Relaxed structures: Pm-3m LaSn3(110) on P63/mmc WS2(0001)

3 cells of LaSn3(110) on 11 of WS2(0001), with [1-11] along [5-4-10]; the film is strained by +2.5% and −3.9% in the plane and +1.3% along its normal. The learned potential PET-MAD placed the film on the substrate, for up to three pairs of terminations. DFT then relaxed up to 6 Å on each side of the interface, with the rest of the substrate held and the rest of the film rigid, and the same atoms of each slab alone.

The interface (12 La, 88 S, 36 Sn and 44 W atoms), relaxed in r2SCAN+rVV10:
180
Lattice="-1.5837 8.2292 0 -11.0859 -2.7431 0 0 0 50.4" pbc="T T F"
S -9.501 -1.83 7.198
S -11.085 0.913 7.198
S -7.917 0.913 7.198
S -4.75 0.913 7.198
S -1.583 0.913 7.198
S -9.501 3.656 7.198
S -6.334 3.656 7.198
S -3.166 3.656 7.198
S -7.917 6.399 7.198
S -4.75 6.399 7.198
S -1.583 6.399 7.198
W -11.086 -0.916 8.76
W -7.919 -0.916 8.76
W -4.752 -0.916 8.76
W -9.503 1.827 8.76
W -6.335 1.827 8.76
W -3.168 1.827 8.76
W -11.086 4.57 8.76
W -7.919 4.57 8.76
W -4.752 4.57 8.76
W -1.584 4.57 8.76
W -3.168 7.313 8.76
S -9.502 -1.829 10.322
S -11.086 0.914 10.322
S -7.918 0.914 10.322
S -4.751 0.914 10.322
S -1.584 0.914 10.322
S -9.502 3.657 10.322
S -6.335 3.657 10.322
S -3.167 3.657 10.322
S -7.918 6.4 10.322
S -4.751 6.4 10.322
S -1.584 6.4 10.322
S -11.086 -0.914 13.375
S -7.919 -0.914 13.375
S -4.751 -0.914 13.375
S -9.502 1.829 13.375
S -6.335 1.829 13.375
S -3.167 1.829 13.375
S -11.086 4.572 13.375
S -7.919 4.572 13.375
S -4.751 4.572 13.375
S -1.584 4.572 13.375
S -3.167 7.315 13.375
W -9.502 -1.829 14.937
W -11.086 0.914 14.937
W -7.919 0.914 14.937
W -4.751 0.914 14.937
W -1.584 0.914 14.937
W -9.502 3.657 14.937
W -6.335 3.657 14.937
W -3.167 3.657 14.937
W -7.919 6.4 14.937
W -4.751 6.4 14.937
W -1.584 6.4 14.937
S -11.086 -0.914 16.499
S -7.919 -0.914 16.499
S -4.751 -0.914 16.499
S -9.502 1.829 16.499
S -6.335 1.829 16.499
S -3.167 1.829 16.499
S -11.086 4.572 16.499
S -7.919 4.572 16.499
S -4.751 4.572 16.499
S -1.584 4.572 16.499
S -3.167 7.315 16.499
S -9.502 -1.829 19.585
S -11.086 0.914 19.585
S -7.919 0.914 19.585
S -4.751 0.914 19.585
S -1.584 0.914 19.585
S -9.502 3.657 19.585
S -6.335 3.657 19.585
S -3.167 3.657 19.585
S -7.919 6.4 19.585
S -4.751 6.4 19.585
S -1.584 6.4 19.585
W -11.086 -0.914 21.146
W -7.919 -0.914 21.146
W -4.751 -0.914 21.146
W -9.502 1.829 21.146
W -6.335 1.829 21.146
W -3.167 1.829 21.146
W -11.086 4.572 21.146
W -7.919 4.572 21.146
W -4.751 4.572 21.146
W -1.584 4.572 21.146
W -3.167 7.315 21.146
S -9.502 -1.829 22.708
S -11.086 0.914 22.708
S -7.919 0.914 22.708
S -4.751 0.914 22.708
S -1.584 0.914 22.708
S -9.502 3.657 22.708
S -6.335 3.657 22.708
S -3.167 3.657 22.708
S -7.919 6.4 22.708
S -4.751 6.4 22.708
S -1.584 6.4 22.708
S -11.075 -0.912 25.763
S -7.918 -0.909 25.789
S -4.761 -0.911 25.773
S -9.497 1.824 25.788
S -6.343 1.827 25.782
S -3.177 1.837 25.764
S -11.087 4.579 25.785
S -7.923 4.58 25.78
S -4.756 4.579 25.758
S -1.578 4.577 25.766
S -3.165 7.305 25.771
W -11.095 0.908 27.341
W -4.755 0.92 27.335
W -1.585 0.918 27.31
W -9.507 3.663 27.338
W -6.331 3.66 27.333
W -3.173 3.674 27.331
W -4.761 6.401 27.335
W -1.579 6.395 27.346
W -9.505 -1.823 27.354
W -7.913 0.912 27.365
W -7.922 6.409 27.355
S -11.103 -0.927 28.904
S -7.92 -0.915 28.94
S -4.742 -0.902 28.917
S -9.508 1.831 28.92
S -3.157 1.843 28.906
S -7.911 4.563 28.918
S -4.751 4.579 28.902
S -1.59 4.567 28.912
S -3.179 7.328 28.909
S -6.331 1.848 28.95
S -11.092 4.577 28.953
La -4.551 1.278 31.617
Sn -9.963 -0.076 31.729
La -8.78 3.174 31.654
Sn -3.217 4.492 31.667
La -1.857 7.68 31.692
Sn -7.518 6.36 31.756
Sn -7.332 0.569 33.247
Sn -1.71 2.086 33.152
Sn -11.56 2.308 33.176
Sn -5.946 3.929 33.157
Sn -4.718 6.899 33.152
Sn -10.164 5.748 33.257
Sn -4.505 1.314 34.972
Sn -8.751 3.144 35.001
Sn -1.903 7.705 34.998
La -10.083 -0.061 35.118
La -3.206 4.51 35.088
La -7.416 6.341 35.125
Sn -7.297 0.623 36.652
Sn -1.754 1.995 36.652
Sn -11.52 2.452 36.652
Sn -5.977 3.824 36.652
Sn -10.2 5.652 36.652
Sn -4.658 7.024 36.652
Sn -10.069 -0.062 38.364
La -4.526 1.309 38.364
La -8.749 3.138 38.364
Sn -3.206 4.509 38.364
Sn -7.429 6.338 38.364
La -1.886 7.71 38.364
Sn -7.314 0.585 40.004
Sn -1.735 2.037 40.003
Sn -11.537 2.413 40.004
Sn -5.958 3.866 40.003
Sn -10.181 5.694 40.003
Sn -4.674 6.985 40.004
La -10.072 -0.059 41.714
La -3.209 4.513 41.714
La -7.433 6.342 41.714
Sn -4.532 1.312 41.771
Sn -8.755 3.14 41.771
Sn -1.892 7.712 41.771
Sn -7.194 0.898 43.275
Sn -1.865 1.73 43.286
Sn -11.417 2.726 43.275
Sn -6.088 3.559 43.286
Sn -10.311 5.387 43.286
Sn -4.554 7.298 43.275

The strained slab of Pm-3m LaSn3(110) alone (12 La and 36 Sn atoms), relaxed in r2SCAN+rVV10:
48
Lattice="-1.5837 8.2292 0 -11.0859 -2.7431 0 0 0 25.6" pbc="T T F"
Sn -10.068 -0.079 6.914
Sn -3.207 4.494 6.913
Sn -7.429 6.322 6.914
La -4.522 1.296 7.281
La -8.745 3.125 7.281
La -1.882 7.696 7.281
Sn -7.376 0.436 8.541
Sn -11.6 2.263 8.539
Sn -4.737 6.836 8.54
Sn -1.672 2.142 8.575
Sn -5.895 3.97 8.575
Sn -10.118 5.8 8.575
La -10.057 -0.056 10.476
Sn -4.514 1.312 10.472
Sn -8.737 3.141 10.473
La -3.194 4.516 10.476
La -7.417 6.344 10.476
Sn -1.875 7.713 10.473
Sn -7.285 0.628 12.072
Sn -1.742 2 12.072
Sn -11.508 2.457 12.072
Sn -5.965 3.828 12.072
Sn -10.188 5.657 12.072
Sn -4.645 7.029 12.072
Sn -10.056 -0.058 13.784
La -4.513 1.314 13.784
La -8.736 3.143 13.784
Sn -3.194 4.514 13.784
Sn -7.417 6.343 13.784
La -1.874 7.714 13.784
Sn -7.301 0.589 15.424
Sn -1.722 2.042 15.424
Sn -11.525 2.418 15.424
Sn -5.945 3.87 15.424
Sn -10.169 5.699 15.424
Sn -4.662 6.99 15.424
La -10.06 -0.054 17.134
La -3.197 4.518 17.134
La -7.42 6.346 17.134
Sn -4.52 1.316 17.191
Sn -8.743 3.145 17.191
Sn -1.88 7.717 17.191
Sn -7.182 0.902 18.695
Sn -1.853 1.735 18.706
Sn -11.405 2.731 18.695
Sn -6.076 3.563 18.706
Sn -10.299 5.392 18.706
Sn -4.542 7.303 18.695

The interface (12 La, 88 S, 36 Sn and 44 W atoms), relaxed in r2SCAN+rVV10:
180
Lattice="-1.5837 8.2292 0 -11.0859 -2.7431 0 0 0 50.4" pbc="T T F"
S -9.501 -1.83 7.051
S -11.085 0.913 7.051
S -7.917 0.913 7.051
S -4.75 0.913 7.051
S -1.583 0.913 7.051
S -9.501 3.656 7.051
S -6.334 3.656 7.051
S -3.166 3.656 7.051
S -7.917 6.399 7.051
S -4.75 6.399 7.051
S -1.583 6.399 7.051
W -11.086 -0.916 8.613
W -7.919 -0.916 8.613
W -4.752 -0.916 8.613
W -9.503 1.827 8.613
W -6.335 1.827 8.613
W -3.168 1.827 8.613
W -11.086 4.57 8.613
W -7.919 4.57 8.613
W -4.752 4.57 8.613
W -1.584 4.57 8.613
W -3.168 7.313 8.613
S -9.502 -1.829 10.175
S -11.086 0.914 10.175
S -7.918 0.914 10.175
S -4.751 0.914 10.175
S -1.584 0.914 10.175
S -9.502 3.657 10.175
S -6.335 3.657 10.175
S -3.167 3.657 10.175
S -7.918 6.4 10.175
S -4.751 6.4 10.175
S -1.584 6.4 10.175
S -11.086 -0.914 13.228
S -7.919 -0.914 13.228
S -4.751 -0.914 13.228
S -9.502 1.829 13.228
S -6.335 1.829 13.228
S -3.167 1.829 13.228
S -11.086 4.572 13.228
S -7.919 4.572 13.228
S -4.751 4.572 13.228
S -1.584 4.572 13.228
S -3.167 7.315 13.228
W -9.502 -1.829 14.79
W -11.086 0.914 14.79
W -7.919 0.914 14.79
W -4.751 0.914 14.79
W -1.584 0.914 14.79
W -9.502 3.657 14.79
W -6.335 3.657 14.79
W -3.167 3.657 14.79
W -7.919 6.4 14.79
W -4.751 6.4 14.79
W -1.584 6.4 14.79
S -11.086 -0.914 16.352
S -7.919 -0.914 16.352
S -4.751 -0.914 16.352
S -9.502 1.829 16.352
S -6.335 1.829 16.352
S -3.167 1.829 16.352
S -11.086 4.572 16.352
S -7.919 4.572 16.352
S -4.751 4.572 16.352
S -1.584 4.572 16.352
S -3.167 7.315 16.352
S -9.502 -1.829 19.438
S -11.086 0.914 19.438
S -7.919 0.914 19.438
S -4.751 0.914 19.438
S -1.584 0.914 19.438
S -9.502 3.657 19.438
S -6.335 3.657 19.438
S -3.167 3.657 19.438
S -7.919 6.4 19.438
S -4.751 6.4 19.438
S -1.584 6.4 19.438
W -11.086 -0.914 21
W -7.919 -0.914 21
W -4.751 -0.914 21
W -9.502 1.829 21
W -6.335 1.829 21
W -3.167 1.829 21
W -11.086 4.572 21
W -7.919 4.572 21
W -4.751 4.572 21
W -1.584 4.572 21
W -3.167 7.315 21
S -9.502 -1.829 22.561
S -11.086 0.914 22.561
S -7.919 0.914 22.561
S -4.751 0.914 22.561
S -1.584 0.914 22.561
S -9.502 3.657 22.561
S -6.335 3.657 22.561
S -3.167 3.657 22.561
S -7.919 6.4 22.561
S -4.751 6.4 22.561
S -1.584 6.4 22.561
S -11.077 -0.913 25.582
S -7.911 -0.918 25.592
S -4.748 -0.913 25.589
S -9.494 1.829 25.585
S -6.325 1.821 25.588
S -3.168 1.832 25.589
S -11.082 4.57 25.592
S -7.915 4.574 25.585
S -4.741 4.567 25.583
S -1.582 4.573 25.595
S -3.155 7.311 25.581
W -11.082 0.916 27.147
W -1.582 0.914 27.137
W -9.498 3.659 27.15
W -6.329 3.653 27.141
W -4.742 6.4 27.139
W -9.497 -1.832 27.152
W -7.909 0.912 27.151
W -4.745 0.913 27.161
W -3.163 3.655 27.161
W -7.913 6.399 27.158
W -1.578 6.4 27.161
S -11.085 -0.916 28.693
S -7.915 -0.914 28.727
S -4.737 -0.922 28.714
S -9.492 1.827 28.7
S -6.33 1.832 28.726
S -3.157 1.824 28.729
S -11.081 4.572 28.734
S -7.906 4.565 28.709
S -4.754 4.573 28.706
S -1.577 4.57 28.731
S -3.166 7.32 28.708
Sn -10.956 -1.006 31.847
Sn -5.627 -0.151 31.797
Sn -9.859 1.68 31.839
Sn -4.097 3.552 31.805
Sn -8.338 5.404 31.836
Sn -2.939 6.219 31.811
Sn -5.64 5.817 33.248
Sn -8.281 -0.564 33.301
Sn -1.439 3.973 33.307
La -2.747 0.767 33.419
La -6.97 2.631 33.417
La -11.191 4.451 33.395
Sn -11.07 -1.315 35.112
Sn -5.514 0.143 35.095
Sn -9.732 1.982 35.111
Sn -4.198 3.262 35.093
Sn -8.427 5.105 35.097
Sn -2.867 6.529 35.088
La -8.288 -0.582 36.745
Sn -2.745 0.789 36.745
Sn -6.969 2.618 36.745
La -1.426 3.99 36.745
Sn -11.192 4.447 36.745
La -5.649 5.818 36.745
Sn -11.06 -1.268 38.457
Sn -5.517 0.104 38.457
Sn -9.74 1.932 38.457
Sn -4.197 3.304 38.457
Sn -8.42 5.133 38.457
Sn -2.877 6.504 38.457
Sn -8.291 -0.584 40.039
La -2.746 0.789 40.041
La -6.969 2.617 40.041
Sn -1.428 3.987 40.039
La -11.192 4.446 40.041
Sn -5.651 5.816 40.039
Sn -11.155 -1.472 42.033
Sn -5.424 0.303 42.026
Sn -9.647 2.132 42.026
Sn -4.292 3.099 42.033
Sn -8.515 4.928 42.033
Sn -2.784 6.704 42.026
La -8.289 -0.581 43.225
La -1.427 3.991 43.225
La -5.65 5.819 43.225
Sn -2.747 0.793 43.633
Sn -6.97 2.622 43.633
Sn -11.194 4.451 43.633

The strained slab of Pm-3m LaSn3(110) alone (12 La and 36 Sn atoms), relaxed in r2SCAN+rVV10:
48
Lattice="-1.5837 8.2292 0 -11.0859 -2.7431 0 0 0 25.6" pbc="T T F"
Sn -10.927 -0.984 6.878
Sn -5.631 -0.166 6.878
Sn -9.854 1.662 6.878
Sn -4.065 3.587 6.878
Sn -8.288 5.416 6.878
Sn -2.992 6.234 6.879
Sn -8.279 -0.576 8.377
Sn -1.416 3.995 8.378
Sn -5.64 5.824 8.378
La -2.736 0.795 8.478
La -6.959 2.624 8.478
La -11.182 4.452 8.478
Sn -11.066 -1.322 10.178
Sn -5.49 0.167 10.177
Sn -9.714 1.996 10.178
Sn -4.204 3.249 10.178
Sn -8.427 5.078 10.177
Sn -2.851 6.568 10.177
La -8.278 -0.579 11.815
Sn -2.735 0.793 11.815
Sn -6.958 2.622 11.815
La -1.415 3.993 11.815
Sn -11.181 4.45 11.815
La -5.638 5.822 11.815
Sn -11.049 -1.264 13.527
Sn -5.506 0.107 13.527
Sn -9.73 1.936 13.527
Sn -4.186 3.307 13.527
Sn -8.41 5.136 13.527
Sn -2.867 6.507 13.527
Sn -8.28 -0.581 15.109
La -2.735 0.792 15.11
La -6.958 2.621 15.11
Sn -1.418 3.991 15.109
La -11.182 4.449 15.11
Sn -5.641 5.819 15.109
Sn -11.145 -1.469 17.103
Sn -5.413 0.307 17.096
Sn -9.636 2.135 17.096
Sn -4.282 3.103 17.103
Sn -8.505 4.931 17.103
Sn -2.774 6.707 17.096
La -8.279 -0.578 18.294
La -1.416 3.994 18.294
La -5.639 5.823 18.294
Sn -2.737 0.797 18.702
Sn -6.96 2.626 18.702
Sn -11.183 4.454 18.702

The interface (12 La, 88 S, 36 Sn and 44 W atoms), relaxed in r2SCAN+rVV10:
180
Lattice="-1.5837 8.2292 0 -11.0859 -2.7431 0 0 0 50.4" pbc="T T F"
S -9.501 -1.83 6.637
S -11.085 0.913 6.637
S -7.917 0.913 6.637
S -4.75 0.913 6.637
S -1.583 0.913 6.637
S -9.501 3.656 6.637
S -6.334 3.656 6.637
S -3.166 3.656 6.637
S -7.917 6.399 6.637
S -4.75 6.399 6.637
S -1.583 6.399 6.637
W -11.086 -0.916 8.198
W -7.919 -0.916 8.198
W -4.752 -0.916 8.198
W -9.503 1.827 8.198
W -6.335 1.827 8.198
W -3.168 1.827 8.198
W -11.086 4.57 8.198
W -7.919 4.57 8.198
W -4.752 4.57 8.198
W -1.584 4.57 8.198
W -3.168 7.313 8.198
S -9.502 -1.829 9.761
S -11.086 0.914 9.761
S -7.918 0.914 9.761
S -4.751 0.914 9.761
S -1.584 0.914 9.761
S -9.502 3.657 9.761
S -6.335 3.657 9.761
S -3.167 3.657 9.761
S -7.918 6.4 9.761
S -4.751 6.4 9.761
S -1.584 6.4 9.761
S -11.086 -0.914 12.813
S -7.919 -0.914 12.813
S -4.751 -0.914 12.813
S -9.502 1.829 12.813
S -6.335 1.829 12.813
S -3.167 1.829 12.813
S -11.086 4.572 12.813
S -7.919 4.572 12.813
S -4.751 4.572 12.813
S -1.584 4.572 12.813
S -3.167 7.315 12.813
W -9.502 -1.829 14.375
W -11.086 0.914 14.375
W -7.919 0.914 14.375
W -4.751 0.914 14.375
W -1.584 0.914 14.375
W -9.502 3.657 14.375
W -6.335 3.657 14.375
W -3.167 3.657 14.375
W -7.919 6.4 14.375
W -4.751 6.4 14.375
W -1.584 6.4 14.375
S -11.086 -0.914 15.937
S -7.919 -0.914 15.937
S -4.751 -0.914 15.937
S -9.502 1.829 15.937
S -6.335 1.829 15.937
S -3.167 1.829 15.937
S -11.086 4.572 15.937
S -7.919 4.572 15.937
S -4.751 4.572 15.937
S -1.584 4.572 15.937
S -3.167 7.315 15.937
S -9.502 -1.829 19.023
S -11.086 0.914 19.023
S -7.919 0.914 19.023
S -4.751 0.914 19.023
S -1.584 0.914 19.023
S -9.502 3.657 19.023
S -6.335 3.657 19.023
S -3.167 3.657 19.023
S -7.919 6.4 19.023
S -4.751 6.4 19.023
S -1.584 6.4 19.023
W -11.086 -0.914 20.585
W -7.919 -0.914 20.585
W -4.751 -0.914 20.585
W -9.502 1.829 20.585
W -6.335 1.829 20.585
W -3.167 1.829 20.585
W -11.086 4.572 20.585
W -7.919 4.572 20.585
W -4.751 4.572 20.585
W -1.584 4.572 20.585
W -3.167 7.315 20.585
S -9.502 -1.829 22.147
S -11.086 0.914 22.147
S -7.919 0.914 22.147
S -4.751 0.914 22.147
S -1.584 0.914 22.147
S -9.502 3.657 22.147
S -6.335 3.657 22.147
S -3.167 3.657 22.147
S -7.919 6.4 22.147
S -4.751 6.4 22.147
S -1.584 6.4 22.147
S -11.082 -0.915 25.182
S -7.923 -0.912 25.182
S -4.752 -0.905 25.188
S -9.504 1.829 25.183
S -6.337 1.826 25.192
S -3.172 1.829 25.187
S -11.09 4.57 25.188
S -7.917 4.575 25.185
S -4.751 4.568 25.184
S -1.588 4.576 25.185
S -3.172 7.309 25.182
W -11.092 0.921 26.744
W -7.926 0.912 26.75
W -1.582 0.907 26.739
W -9.506 3.655 26.746
W -6.329 3.653 26.75
W -7.923 6.414 26.744
W -4.758 6.398 26.747
W -9.499 -1.832 26.752
W -4.755 0.917 26.76
W -3.167 3.66 26.751
W -1.59 6.4 26.753
S -11.087 -0.912 28.295
S -7.919 -0.913 28.319
S -4.751 -0.913 28.33
S -9.508 1.829 28.322
S -6.347 1.826 28.331
S -3.156 1.825 28.308
S -11.086 4.564 28.326
S -7.918 4.581 28.282
S -4.749 4.572 28.319
S -1.585 4.575 28.323
S -3.18 7.312 28.318
Sn -11.203 -1.939 31.073
Sn -4.321 2.664 31.107
Sn -8.574 4.46 31.084
Sn -8.484 -1.379 31.97
Sn -1.597 3.167 32.029
Sn -5.871 5.022 32.013
La -2.984 -0.167 32.394
La -7.198 1.679 32.369
La -11.425 3.501 32.387
Sn -5.721 -0.825 34.126
Sn -0.178 0.561 34.069
Sn -9.933 1.026 34.135
Sn -4.399 2.358 34.09
Sn -8.607 4.197 34.085
Sn -3.071 5.59 34.145
La -8.515 -1.582 35.737
Sn -2.962 -0.182 35.68
Sn -7.181 1.649 35.671
La -1.65 2.989 35.747
Sn -11.408 3.479 35.677
La -5.868 4.824 35.748
Sn -5.72 -0.826 37.431
Sn -0.177 0.545 37.431
Sn -9.943 1.002 37.431
Sn -4.4 2.374 37.431
Sn -8.624 4.203 37.431
Sn -3.081 5.574 37.431
Sn -8.486 -1.506 39.083
La -2.96 -0.169 39.055
La -7.184 1.66 39.055
Sn -1.623 3.066 39.083
La -11.407 3.488 39.055
Sn -5.847 4.894 39.083
Sn -0.149 0.644 40.656
Sn -4.372 2.473 40.656
Sn -8.595 4.301 40.656
Sn -5.584 -0.485 41.003
Sn -9.807 1.343 41.003
Sn -2.944 5.915 41.003
La -8.478 -1.462 42.345
La -1.615 3.11 42.345
La -5.839 4.939 42.345
Sn -2.862 -0.038 42.889
Sn -7.085 1.79 42.889
Sn -11.308 3.619 42.889
Sn -5.631 -0.644 43.961
Sn -9.855 1.185 43.961
Sn -2.992 5.757 43.961

The strained slab of Pm-3m LaSn3(110) alone (12 La and 36 Sn atoms), relaxed in r2SCAN+rVV10:
48
Lattice="-1.5837 8.2292 0 -11.0859 -2.7431 0 0 0 26.88" pbc="T T F"
Sn -11.172 -1.884 6.879
Sn -4.309 2.688 6.886
Sn -8.533 4.517 6.884
Sn -8.442 -1.346 7.934
Sn -1.576 3.225 7.936
Sn -5.802 5.053 7.94
La -2.946 -0.063 8.476
La -7.17 1.766 8.475
La -11.393 3.596 8.476
Sn -11.147 -1.91 9.874
Sn -4.287 2.658 9.879
Sn -8.508 4.486 9.878
Sn -5.688 -0.702 10.22
Sn -9.911 1.128 10.22
Sn -3.048 5.698 10.22
Sn -2.948 -0.141 11.733
Sn -7.17 1.688 11.733
Sn -11.394 3.517 11.733
La -8.516 -1.557 11.798
La -1.653 3.014 11.799
La -5.876 4.844 11.799
Sn -5.725 -0.808 13.454
Sn -0.182 0.564 13.454
Sn -9.948 1.021 13.454
Sn -4.405 2.393 13.454
Sn -8.628 4.221 13.454
Sn -3.085 5.593 13.454
Sn -8.491 -1.488 15.106
La -2.965 -0.151 15.078
La -7.188 1.678 15.078
Sn -1.628 3.084 15.106
La -11.411 3.507 15.078
Sn -5.851 4.913 15.106
Sn -0.153 0.662 16.679
Sn -4.377 2.491 16.679
Sn -8.6 4.32 16.679
Sn -5.588 -0.467 17.026
Sn -9.812 1.362 17.026
Sn -2.949 5.934 17.026
La -8.483 -1.443 18.368
La -1.62 3.129 18.368
La -5.843 4.958 18.368
Sn -2.867 -0.02 18.912
Sn -7.09 1.809 18.912
Sn -11.313 3.638 18.912
Sn -5.636 -0.625 19.984
Sn -9.859 1.204 19.984
Sn -2.997 5.775 19.984
